Relaxed surfaces of Cd7Ag2S8 (I-4m2)

Miller indices refer to the conventional cell with roughly a = 8.4 Å, c = 11.6 Å. A slab's termination, or an adsorbate's site, needn't be the most stable one. Unless it was free, the lattice is the bulk crystal's, which may come from another functional.

A (112) slab (6 Ag, 21 Cd and 24 S atoms), relaxed in r2SCAN+rVV10 with the first 17 atoms held:
51
Lattice="8.439 0 0 0 11.756 0 0 0 26.0845" pbc="T T F"
Cd 6.093 2.939 11.418
Cd 1.607 8.817 11.549
S 7.869 10.107 11.492
S 8.1 4.459 11.588
S 3.681 10.337 11.641
Cd 1.735 2.939 11.68
S 3.912 4.229 11.738
Cd 5.688 8.817 11.812
Ag 0.47 0 12.78
S 5.709 1.649 13.589
S 1.638 7.297 13.625
Cd 3.718 0.091 13.723
Cd 3.718 5.787 13.723
Cd 7.938 5.878 13.723
S 5.799 7.297 13.822
S 1.727 1.649 13.858
Ag 6.966 0 14.667
S 3.933 4.075 6.785
S 8.113 10.442 7.256
S 8.132 4.46 7.421
S 3.964 10.439 7.353
Cd 6.034 3.188 7.757
Cd 1.82 9.361 7.804
Cd 1.868 3.385 7.939
Cd 6.071 9.277 7.999
Ag 4.681 5.867 8.144
S 1.552 7.459 9.401
Cd 8.107 11.696 9.444
Cd 3.828 0.009 9.489
S 5.989 1.376 9.481
Cd 7.955 5.924 9.461
S 1.734 1.467 9.598
S 5.86 7.381 9.599
Ag 3.065 5.939 10.373
S 3.638 4.244 15.724
S 3.72 10.236 15.727
Cd 5.783 2.865 15.826
S 7.899 4.427 15.848
Cd 1.663 8.702 15.778
Cd 5.765 8.71 16.004
S 7.912 10.06 15.963
Cd 1.505 2.919 16.102
Ag 4.908 5.637 17.113
Cd 3.687 0.355 17.394
Cd 7.937 0.265 17.505
Cd 8.073 6.283 17.487
S 5.814 1.494 17.947
S 1.583 1.438 18.11
S 1.214 7.98 18.177
S 5.913 7.477 18.253
Ag 3.502 7.596 18.33

A (112) slab (12 Ag, 42 Cd and 48 S atoms), relaxed in r2SCAN+rVV10 with the first 36 atoms held:
102
Lattice="11.756 0 0 0 16.8781 0 0 0 27.053" pbc="T T F"
Ag 5.878 3.624 11.418
Ag 5.878 12.063 11.418
S 7.527 6.824 12.227
S 7.527 15.263 12.227
S 1.419 2.457 12.262
S 1.419 10.896 12.262
Cd 5.969 0.376 12.361
Cd 11.665 0.376 12.361
Cd 0 4.596 12.361
Cd 5.969 8.815 12.361
Cd 11.665 8.815 12.361
Cd 0 13.035 12.361
S 7.527 2.367 12.496
S 1.419 6.734 12.46
S 7.527 10.806 12.496
S 1.419 15.174 12.46
Ag 5.878 5.567 13.304
Ag 5.878 14.006 13.304
S 10.107 0.57 14.347
Cd 2.939 2.346 14.273
S 10.107 9.009 14.347
Cd 2.939 10.785 14.273
S 4.459 0.339 14.444
Cd 8.817 6.832 14.404
S 4.459 8.778 14.444
Cd 8.817 15.271 14.404
S 10.337 4.758 14.496
Cd 2.939 6.704 14.536
S 10.337 13.197 14.496
Cd 2.939 15.143 14.536
S 4.229 4.527 14.593
S 4.229 12.966 14.593
Cd 8.817 2.751 14.667
Cd 8.817 11.19 14.667
Ag 0 7.969 15.635
Ag 0 16.408 15.635
S 1.595 2.335 7.839
S 1.492 10.976 7.874
S 1.656 6.57 8.045
S 7.284 6.679 8.015
S 7.357 15.143 8.034
S 1.704 15.297 8.054
S 7.363 2.489 8.204
S 7.324 10.953 8.17
Cd 0.585 4.404 8.508
Cd 0.656 13.197 8.475
Cd 6.101 4.584 8.602
Cd 6.12 13.107 8.615
Cd 6.235 0.351 8.718
Cd 6.24 8.801 8.733
Ag 0.41 0.397 8.757
Ag 11.385 10.191 9.079
Ag 11.59 7.503 9.16
Cd 2.781 2.361 9.992
Cd 8.787 6.438 9.976
Cd 2.796 10.857 9.993
Cd 8.927 15.107 9.991
S 4.136 4.565 10.148
S 4.145 13.037 10.144
Cd 8.873 2.395 10.229
S 10.369 4.491 10.238
Cd 2.833 6.774 10.243
Cd 8.733 11.094 10.234
S 10.394 13.035 10.216
S 10.264 0.319 10.29
Cd 2.803 15.268 10.257
S 4.382 0.397 10.411
S 4.345 8.835 10.392
S 9.974 8.753 10.451
S 1.346 2.447 16.407
Cd 5.892 0.435 16.508
Cd 5.831 4.812 16.534
S 7.356 6.837 16.52
S 1.551 10.945 16.513
S 7.354 15.254 16.526
Cd 11.743 4.597 16.613
Cd 5.891 8.947 16.557
S 7.284 11.078 16.64
Cd 0.058 13.018 16.599
Cd 5.826 13.178 16.594
S 7.27 2.637 16.687
S 1.594 6.583 16.717
S 1.603 15.075 16.734
Ag 0.01 9.677 17.843
Ag 11.683 1.153 17.877
Cd 3.184 2.792 17.944
Cd 3.433 11.178 18.106
Cd 9.271 6.953 18.159
Cd 9.265 15.328 18.169
Cd 3.474 6.999 18.271
Cd 9.124 11.099 18.33
Cd 3.518 15.301 18.305
Cd 9.186 2.664 18.375
S 4.478 0.709 18.664
S 10.365 4.788 18.719
S 10.395 13.193 18.687
S 4.521 4.713 18.784
S 4.63 9.067 18.763
S 4.648 13.204 18.856
Ag 6.13 2.668 19.046
S 10.015 8.996 19.295
S 9.926 0.522 19.355
